Relaxed structures from a DFT study of gaseous BCl2(NHtBu); name: (tert-butylamino)dichloroborane

They can include metastable forms and fragments. An ion may have rearranged or come apart. Learned potentials proposed many of the starting structures.

The neutral form of BCl2(NHtBu) (1 B, 4 C, 2 Cl, 10 H and 1 N atoms, singlet), relaxed in ωB97X-D3(BJ):
18
pbc="F F F"
B 0.963 0.035 -2.099
Cl 0.797 -0.522 -3.777
Cl 2.38 1.015 -1.711
C -0.288 1.476 0.485
C -0.172 -0.037 0.259
C 1.009 -0.618 1.047
C -1.47 -0.722 0.703
N -0.013 -0.326 -1.186
H 0.626 1.997 0.172
H -0.455 1.688 1.553
H -1.135 1.886 -0.086
H 1.957 -0.15 0.748
H 1.088 -1.703 0.876
H 0.867 -0.446 2.125
H -2.333 -0.327 0.143
H -1.414 -1.811 0.542
H -1.65 -0.546 1.774
H -0.757 -0.891 -1.568

The cation of BCl2(NHtBu) (1 B, 4 C, 2 Cl, 10 H and 1 N atoms, charge +1, doublet), relaxed in ωB97X-D3(BJ):
18
pbc="F F F"
B 0.271 -2.276 0.366
Cl -1.223 -2.948 0.854
Cl 1.537 -3.084 -0.449
C 1.152 1.372 -0.069
C 0.029 0.322 -0.015
C -1.154 0.848 0.859
C -0.451 -0.103 -1.402
N 0.53 -0.833 0.71
H 1.494 1.652 0.939
H 2.007 1.002 -0.654
H 0.761 2.276 -0.558
H -1.532 1.753 0.361
H -0.821 1.117 1.872
H -1.961 0.105 0.921
H -1.25 -0.858 -1.346
H -0.863 0.772 -1.922
H 0.381 -0.495 -2.007
H 1.093 -0.623 1.538

The anion of BCl2(NHtBu) (1 B, 4 C, 2 Cl, 10 H and 1 N atoms, charge -1, doublet), relaxed in ωB97X-D3(BJ):
18
pbc="F F F"
B -0.121 -1.325 -1.892
Cl 0.438 -1.232 -3.672
Cl 0.606 -2.951 -1.096
C -0.237 1.775 0.315
C -0.059 0.251 0.189
C 1.121 -0.19 1.079
C -1.341 -0.445 0.66
N 0.182 -0.064 -1.213
H 0.66 2.299 -0.056
H -0.398 2.078 1.365
H -1.098 2.106 -0.288
H 2.047 0.32 0.762
H 1.28 -1.273 0.98
H 0.94 0.056 2.142
H -2.188 -0.154 0.02
H -1.235 -1.538 0.595
H -1.564 -0.166 1.705
H 0.965 0.454 -1.595

The neutral form of BCl(NHtBu) (1 B, 4 C, 1 Cl, 10 H and 1 N atoms, doublet), relaxed in ωB97X-D3(BJ):
17
pbc="F F F"
B -0.436 -0.635 2.278
Cl -0.95 -1.858 3.434
C 1.24 -0.545 -0.885
C 0.037 0.064 -0.154
C 0.415 1.415 0.452
C -1.144 0.228 -1.119
N -0.37 -0.861 0.921
H 0.987 -1.535 -1.3
H 2.088 -0.669 -0.195
H 1.557 0.1 -1.719
H 0.719 2.107 -0.349
H 1.252 1.31 1.158
H -0.434 1.857 0.993
H -2.011 0.66 -0.598
H -1.446 -0.746 -1.539
H -0.874 0.888 -1.958
H -0.631 -1.78 0.58

The cation of BCl(NHtBu) (1 B, 4 C, 1 Cl, 10 H and 1 N atoms, charge +1, singlet), relaxed in ωB97X-D3(BJ):
17
pbc="F F F"
B -0.497 -0.919 2.044
Cl -0.587 -0.73 3.666
C 1.258 -0.519 -0.943
C 0.021 0.002 -0.216
C 0.34 1.218 0.654
C -1.138 0.274 -1.171
N -0.433 -1.095 0.739
H 1.029 -1.428 -1.52
H 2.074 -0.741 -0.239
H 1.612 0.246 -1.65
H 0.677 2.052 0.023
H 1.157 1.002 1.365
H -0.552 1.567 1.202
H -2.033 0.618 -0.63
H -1.397 -0.625 -1.751
H -0.844 1.059 -1.884
H -0.687 -1.982 0.31

The anion of BCl(NHtBu) (1 B, 4 C, 1 Cl, 10 H and 1 N atoms, charge -1, singlet), relaxed in ωB97X-D3(BJ):
17
pbc="F F F"
B -1.199 0.424 2.07
Cl -0.953 -0.39 3.829
C 1.153 -0.955 -0.604
C 0.045 0.002 -0.144
C 0.503 1.455 -0.351
C -1.227 -0.252 -0.968
N -0.217 -0.245 1.278
H 0.843 -2.004 -0.463
H 2.077 -0.787 -0.024
H 1.386 -0.804 -1.672
H 0.685 1.671 -1.42
H 1.429 1.646 0.215
H -0.273 2.132 0.037
H -2.034 0.39 -0.586
H -1.549 -1.3 -0.854
H -1.057 -0.043 -2.041
H 0.387 -0.94 1.7
